Relaxed surfaces of Rh4Pt5 (I4/mmm)

Miller indices refer to the conventional cell with roughly a = 8.3 Å, c = 3.9 Å. A slab's termination, or an adsorbate's site, needn't be the most stable one. Unless it was free, the lattice is the bulk crystal's, which may come from another functional.

A (301) slab (20 Pt and 16 Rh atoms), relaxed in RPBE:
36
Lattice="8.3361 0 0 4.1568 7.2257 0 0 0 21.1908" pbc="T T F"
Pt 1.374 0.795 7.214
Pt 6.924 0.813 7.204
Pt 5.514 3.189 7.189
Rh 8.322 3.203 7.25
Pt 4.157 5.596 7.204
Rh 6.926 5.616 7.25
Pt 9.678 5.598 7.192
Rh 4.145 0.798 7.253
Rh 2.758 3.195 7.253
Pt 2.766 1.6 9.478
Rh 5.545 1.602 9.476
Rh 8.33 1.598 9.485
Rh 4.154 4.008 9.476
Pt 6.918 4.001 9.452
Pt 9.723 3.991 9.489
Rh 5.54 6.424 9.485
Pt 8.308 6.437 9.489
Pt 11.111 6.426 9.502
Pt 0.005 0.003 11.712
Rh 2.777 0.004 11.706
Rh 5.562 0.001 11.714
Rh 1.388 2.405 11.706
Pt 4.154 2.402 11.689
Pt 6.956 2.391 11.701
Rh 2.774 4.821 11.714
Pt 5.542 4.837 11.701
Pt 8.346 4.827 11.739
Rh 6.963 0.805 13.938
Rh 8.338 3.213 13.941
Rh 4.17 5.634 13.938
Rh 6.943 5.625 13.941
Pt 1.398 0.808 13.977
Pt 4.184 0.79 13.987
Pt 2.771 3.232 13.987
Pt 5.586 3.231 13.999
Pt 9.75 5.639 14.002

A (301) slab with OH added as an adsorbate (1 H, 1 O, 20 Pt and 16 Rh atoms), relaxed in RPBE with the first 18 atoms held:
38
Lattice="8.3361 0 0 4.1568 7.2257 0 0 0 21.1908" pbc="T T F"
Pt 5.514 3.189 5.939
Pt 9.678 5.598 5.942
Pt 1.374 0.795 5.964
Rh 4.145 0.798 6.003
Pt 6.924 0.813 5.954
Rh 2.758 3.195 6.003
Rh 8.322 3.203 6
Pt 4.157 5.596 5.954
Rh 6.926 5.616 6
Pt 2.766 1.6 8.228
Rh 5.545 1.602 8.226
Rh 8.33 1.598 8.235
Rh 4.154 4.008 8.226
Pt 6.918 4.001 8.202
Pt 9.723 3.991 8.239
Rh 5.54 6.424 8.235
Pt 8.308 6.437 8.239
Pt 11.111 6.426 8.252
Pt 4.156 2.403 10.442
Rh 1.388 2.413 10.453
Pt 6.948 2.354 10.505
Pt 5.506 4.846 10.505
Pt 8.32 4.811 10.461
Rh 11.104 4.821 10.466
Pt 4.156 7.224 10.471
Rh 6.942 7.223 10.453
Rh 9.717 7.219 10.466
Pt 1.463 0.844 12.685
Pt 4.204 0.797 12.735
Pt 2.788 3.245 12.735
Rh 8.34 3.222 12.698
Rh 6.954 5.619 12.698
Pt 9.678 5.596 12.694
Rh 7.024 0.811 12.793
Pt 5.585 3.229 12.772
Rh 4.209 5.681 12.794
O 11.717 6.774 14.413
H 12.463 7.207 14.874

A (301) slab with OH added as an adsorbate (1 H, 1 O, 20 Pt and 16 Rh atoms), relaxed in RPBE with the first 18 atoms held:
38
Lattice="8.3361 0 0 4.1568 7.2257 0 0 0 21.1908" pbc="T T F"
Pt 5.514 3.189 5.939
Pt 9.678 5.598 5.942
Pt 1.374 0.795 5.964
Rh 4.145 0.798 6.003
Pt 6.924 0.813 5.954
Rh 2.758 3.195 6.003
Rh 8.322 3.203 6
Pt 4.157 5.596 5.954
Rh 6.926 5.616 6
Pt 2.766 1.6 8.228
Rh 5.545 1.602 8.226
Rh 8.33 1.598 8.235
Rh 4.154 4.008 8.226
Pt 6.918 4.001 8.202
Pt 9.723 3.991 8.239
Rh 5.54 6.424 8.235
Pt 8.308 6.437 8.239
Pt 11.111 6.426 8.252
Pt 4.155 2.396 10.433
Pt 6.949 2.405 10.425
Rh 2.765 0.001 10.462
Rh 5.557 0.002 10.468
Rh 9.711 2.397 10.453
Rh 2.775 4.812 10.458
Pt 5.515 4.852 10.499
Pt 12.484 7.222 10.474
Pt 8.371 4.855 10.556
Rh 6.943 0.876 12.642
Pt 1.369 0.774 12.742
Pt 4.161 0.758 12.737
Pt 2.751 3.147 12.693
Rh 8.296 3.155 12.7
Rh 6.897 5.617 12.725
Pt 5.567 3.2 12.756
Rh 4.157 5.583 12.775
Pt 9.688 5.551 12.811
O 11.142 5.715 14.407
H 11.125 6.62 14.778

A (301) slab with O2H added as an adsorbate (1 H, 2 O, 20 Pt and 16 Rh atoms), relaxed in RPBE with the first 18 atoms held:
39
Lattice="8.3361 0 0 4.1568 7.2257 0 0 0 21.1908" pbc="T T F"
Pt 5.514 3.189 5.939
Pt 9.678 5.598 5.942
Pt 1.374 0.795 5.964
Rh 4.145 0.798 6.003
Pt 6.924 0.813 5.954
Rh 2.758 3.195 6.003
Rh 8.322 3.203 6
Pt 4.157 5.596 5.954
Rh 6.926 5.616 6
Pt 2.766 1.6 8.228
Rh 5.545 1.602 8.226
Rh 8.33 1.598 8.235
Rh 4.154 4.008 8.226
Pt 6.918 4.001 8.202
Pt 9.723 3.991 8.239
Rh 5.54 6.424 8.235
Pt 8.308 6.437 8.239
Pt 11.111 6.426 8.252
Pt 4.145 2.405 10.434
Pt 6.968 2.39 10.442
Rh 9.724 2.429 10.444
Rh 2.776 0.005 10.461
Rh 5.563 0.006 10.468
Rh 2.789 4.844 10.518
Pt 5.537 4.842 10.463
Pt 8.319 4.86 10.543
Pt 4.161 7.224 10.473
Pt 4.178 0.777 12.734
Rh 6.965 0.797 12.689
Pt 1.395 0.89 12.677
Pt 5.586 3.15 12.713
Pt 2.779 3.243 12.745
Rh 8.336 3.209 12.697
Rh 4.214 5.62 12.807
Rh 6.916 5.581 12.81
Pt 9.758 5.647 12.768
O 5.57 5.854 14.394
H 5.546 4.021 14.997
O 5.565 4.882 15.493

A (301) slab with O2H added as an adsorbate (1 H, 2 O, 20 Pt and 16 Rh atoms), relaxed in RPBE with the first 18 atoms held:
39
Lattice="8.3361 0 0 4.1568 7.2257 0 0 0 21.1908" pbc="T T F"
Pt 5.514 3.189 5.939
Pt 9.678 5.598 5.942
Pt 1.374 0.795 5.964
Rh 4.145 0.798 6.003
Pt 6.924 0.813 5.954
Rh 2.758 3.195 6.003
Rh 8.322 3.203 6
Pt 4.157 5.596 5.954
Rh 6.926 5.616 6
Pt 2.766 1.6 8.228
Rh 5.545 1.602 8.226
Rh 8.33 1.598 8.235
Rh 4.154 4.008 8.226
Pt 6.918 4.001 8.202
Pt 9.723 3.991 8.239
Rh 5.54 6.424 8.235
Pt 8.308 6.437 8.239
Pt 11.111 6.426 8.252
Rh 1.382 2.4 10.44
Pt 5.546 4.838 10.441
Rh 2.766 0 10.475
Rh 5.564 0.003 10.454
Pt 8.335 0.002 10.51
Pt 4.152 2.413 10.454
Pt 6.959 2.368 10.499
Rh 2.791 4.808 10.466
Pt 8.34 4.806 10.49
Pt 4.209 0.782 12.716
Rh 4.205 5.616 12.699
Rh 6.959 5.614 12.707
Pt 9.759 5.656 12.7
Pt 1.438 0.757 12.794
Rh 6.984 0.812 12.839
Pt 5.593 3.246 12.751
Rh 8.336 3.245 12.785
Pt 2.816 3.26 12.814
O 9.634 2.428 14.031
O 6.962 0.654 14.786
H 7.763 1.096 15.131

A (301) slab with O2H added as an adsorbate (1 H, 2 O, 20 Pt and 16 Rh atoms), relaxed in RPBE with the first 18 atoms held:
39
Lattice="8.3361 0 0 4.1568 7.2257 0 0 0 21.1908" pbc="T T F"
Pt 5.514 3.189 5.939
Pt 9.678 5.598 5.942
Pt 1.374 0.795 5.964
Rh 4.145 0.798 6.003
Pt 6.924 0.813 5.954
Rh 2.758 3.195 6.003
Rh 8.322 3.203 6
Pt 4.157 5.596 5.954
Rh 6.926 5.616 6
Pt 2.766 1.6 8.228
Rh 5.545 1.602 8.226
Rh 8.33 1.598 8.235
Rh 4.154 4.008 8.226
Pt 6.918 4.001 8.202
Pt 9.723 3.991 8.239
Rh 5.54 6.424 8.235
Pt 8.308 6.437 8.239
Pt 11.111 6.426 8.252
Pt 4.153 2.405 10.435
Pt 0.008 0.003 10.459
Rh 5.56 0.006 10.463
Pt 6.958 2.396 10.451
Rh 9.723 2.417 10.454
Rh 2.778 4.822 10.458
Pt 5.548 4.848 10.478
Pt 8.323 4.846 10.533
Rh 6.937 7.219 10.488
Pt 1.391 0.829 12.709
Pt 4.195 0.802 12.73
Rh 6.982 0.808 12.684
Pt 2.778 3.236 12.733
Pt 5.582 3.224 12.733
Rh 8.338 3.187 12.695
Rh 4.157 5.633 12.683
Pt 9.776 5.649 12.735
Rh 6.983 5.618 12.889
O 6.749 5.543 14.815
O 7.605 6.444 15.57
H 6.96 7.138 15.823
